Relaxed structures: PdNb2Se6

One point defect at a time was put into PdNb2Se6: Se vacancy (site 1 of 3); Pd-on-Se antisite (site 1 of 3). The perfect cell has 45 atoms. Its lattice was held, and the atoms relaxed.

A neutral Se vacancy (site 1 of 3) in PdNb2Se6 (C2/m), 45-atom cell, relaxed in r2SCAN+D3(BJ):
44
Lattice="4.8145 0 -9.266 6.2647 -8.4551 0.1239 -6.2647 -8.4551 -0.1239" pbc="T T T"
Pd 4.837 -13.42 -9.23
Pd 4.837 -6.872 -9.23
Se 0.681 -11.832 -8.183
Se 0.681 -8.46 -8.183
Se 0.721 -5.115 -8.169
Se 6.748 -10.146 -8.027
Se 6.986 -6.722 -8.045
Se -2.54 -8.419 -7.191
Se 3.724 -3.418 -7.067
Se 3.745 -13.343 -7.042
Se 3.745 -6.949 -7.042
Nb -0.597 -10.146 -6.679
Nb -0.603 -6.799 -6.677
Nb 5.662 -5.038 -6.553
Nb 5.771 -11.972 -6.459
Nb 5.771 -8.32 -6.459
Se 0.605 -11.823 -5.066
Se 0.605 -8.469 -5.066
Se 0.684 -5.141 -5.024
Se 6.847 -10.146 -4.925
Se 6.949 -6.696 -4.9
Se -2.074 -10.146 -4.381
Se -2.049 -6.758 -4.346
Se 4.215 -11.818 -4.247
Se 4.215 -8.474 -4.247
Se 4.215 -5.079 -4.222
Nb -0.883 -11.826 -2.738
Nb -0.883 -8.467 -2.738
Nb -0.863 -5.066 -2.73
Nb 5.415 -10.146 -2.587
Nb 5.402 -6.771 -2.606
Se 1.046 -10.146 -2.279
Se 1.057 -13.512 -2.189
Se 1.057 -6.781 -2.189
Se 1.071 -3.386 -2.221
Se 7.336 -8.451 -2.097
Se -2.198 -10.146 -1.256
Se -2.101 -6.762 -1.185
Se 4.131 -11.839 -1.087
Se 4.131 -8.454 -1.087
Se 4.164 -5.075 -1.061
Pd -0.069 -10.146 -0.076
Pd 0 -16.901 -0.005
Pd 0 -3.392 -0.005

A neutral Se vacancy (site 1 of 3) in PdNb2Se6 (C2/m), 45-atom cell, relaxed in rVV10:
44
Lattice="4.8913 0 -9.4381 6.3317 -8.5647 0.1092 -6.3317 -8.5647 -0.1092" pbc="T T T"
Pd 4.915 -13.584 -9.403
Pd 4.915 -6.971 -9.403
Se 0.738 -11.986 -8.308
Se 0.738 -8.569 -8.308
Se 0.777 -5.179 -8.298
Se 6.89 -10.278 -8.181
Se 7.109 -6.812 -8.189
Se -2.561 -8.532 -7.306
Se 3.784 -13.515 -7.178
Se 3.784 -7.04 -7.178
Se 3.771 -3.459 -7.196
Nb -0.582 -10.278 -6.793
Nb -0.595 -6.887 -6.795
Nb 5.736 -5.103 -6.686
Nb 5.843 -12.121 -6.615
Nb 5.843 -8.434 -6.615
Se 0.64 -11.979 -5.142
Se 0.64 -8.576 -5.142
Se 0.705 -5.199 -5.111
Se 6.943 -10.278 -5.036
Se 7.036 -6.791 -5.002
Se -2.101 -10.278 -4.451
Se -2.081 -6.846 -4.42
Se 4.263 -11.969 -4.345
Se 4.263 -8.587 -4.345
Se 4.25 -5.144 -4.31
Nb -0.887 -11.983 -2.77
Nb -0.887 -8.573 -2.77
Nb -0.868 -5.124 -2.768
Nb 5.463 -6.866 -2.659
Nb 5.485 -10.278 -2.645
Se 1.078 -10.278 -2.311
Se 1.107 -3.43 -2.26
Se 1.089 -13.69 -2.231
Se 7.439 -8.56 -2.151
Se 1.089 -6.866 -2.231
Se -2.235 -10.278 -1.266
Se -2.148 -6.843 -1.213
Se 4.154 -11.987 -1.13
Se 4.154 -8.569 -1.13
Se 4.184 -5.147 -1.103
Pd 0.003 -17.118 -0.003
Pd -0.064 -10.278 -0.05
Pd 0.003 -3.437 -0.003

A neutral Pd-on-Se antisite (site 1 of 3) in PdNb2Se6 (C2/m), 45-atom cell, relaxed in r2SCAN+D3(BJ):
45
Lattice="4.8145 0 -9.266 6.2647 -8.4551 0.1239 -6.2647 -8.4551 -0.1239" pbc="T T T"
Se 0.704 -11.841 -8.179
Se 0.704 -8.452 -8.179
Se 0.677 -5.074 -8.193
Se 6.942 -6.763 -8.069
Se 6.886 -10.146 -8.046
Se -2.511 -8.443 -7.182
Se 3.739 -13.445 -7.06
Se 3.739 -6.847 -7.06
Se 3.754 -3.394 -7.058
Pd 3.704 -10.146 -6.899
Nb -0.572 -10.146 -6.671
Nb -0.588 -6.774 -6.676
Nb 5.676 -5.063 -6.552
Nb 5.709 -11.869 -6.512
Nb 5.709 -8.423 -6.512
Se 0.605 -11.841 -5.049
Se 0.605 -8.451 -5.049
Se 0.613 -5.09 -5.032
Se 6.909 -10.146 -4.927
Se 6.878 -6.747 -4.908
Se -2.049 -10.146 -4.358
Se -2.053 -6.765 -4.356
Se 4.19 -11.802 -4.249
Se 4.19 -8.49 -4.249
Se 4.212 -5.072 -4.232
Nb -0.87 -11.831 -2.722
Nb -0.87 -8.461 -2.722
Nb -0.873 -5.068 -2.733
Nb 5.404 -10.146 -2.612
Nb 5.391 -6.77 -2.609
Se 1.058 -13.526 -2.213
Se 1.065 -10.146 -2.236
Se 1.058 -6.766 -2.213
Se 1.068 -3.386 -2.227
Se 7.332 -8.452 -2.103
Se -2.148 -10.146 -1.194
Se -2.135 -6.76 -1.211
Se 4.149 -11.832 -1.077
Se 4.149 -8.46 -1.077
Se 4.129 -5.077 -1.087
Pd -6.245 -8.455 -0.128
Pd -0.006 -13.475 -0.001
Pd -0.014 -10.146 -0.014
Pd -0.006 -6.817 -0.001
Pd 0.019 -3.382 -0.004

A neutral Pd-on-Se antisite (site 1 of 3) in PdNb2Se6 (C2/m), 45-atom cell, relaxed in rVV10:
45
Lattice="4.8913 0 -9.4381 6.3317 -8.5647 0.1092 -6.3317 -8.5647 -0.1092" pbc="T T T"
Pd 4.888 -13.641 -9.436
Pd 4.888 -6.915 -9.436
Se 0.762 -11.994 -8.308
Se 0.762 -8.561 -8.308
Se 0.736 -5.143 -8.321
Se 6.995 -10.278 -8.195
Se 7.068 -6.848 -8.211
Se -2.53 -8.553 -7.301
Se 3.785 -13.613 -7.19
Se 3.785 -6.942 -7.19
Se 3.802 -3.437 -7.191
Pd 3.751 -10.278 -7.012
Nb -0.553 -10.278 -6.788
Nb -0.576 -6.865 -6.794
Nb 5.756 -5.125 -6.685
Nb 5.792 -12.03 -6.646
Nb 5.792 -8.525 -6.646
Se 0.642 -11.995 -5.127
Se 0.642 -8.56 -5.127
Se 0.65 -5.158 -5.114
Se 7.013 -10.278 -5.029
Se 6.982 -6.833 -5.005
Se 4.232 -11.95 -4.351
Se -2.076 -10.278 -4.437
Se 4.232 -8.606 -4.351
Se -2.081 -6.851 -4.432
Se 4.25 -5.14 -4.323
Nb -0.876 -11.985 -2.761
Nb -0.876 -8.57 -2.761
Nb -0.875 -5.13 -2.773
Nb 5.469 -10.278 -2.67
Nb 5.456 -6.861 -2.663
Se 1.088 -13.701 -2.251
Se 1.09 -10.278 -2.268
Se 1.088 -6.854 -2.251
Se 1.1 -3.429 -2.27
Se 7.432 -8.562 -2.161
Se -2.203 -10.278 -1.228
Se -2.178 -6.845 -1.237
Se 4.171 -11.984 -1.123
Se 4.171 -8.571 -1.123
Se 4.154 -5.146 -1.128
Pd -6.311 -8.564 -0.114
Pd -0.033 -10.278 -0.006
Pd 0.021 -3.427 -0.005
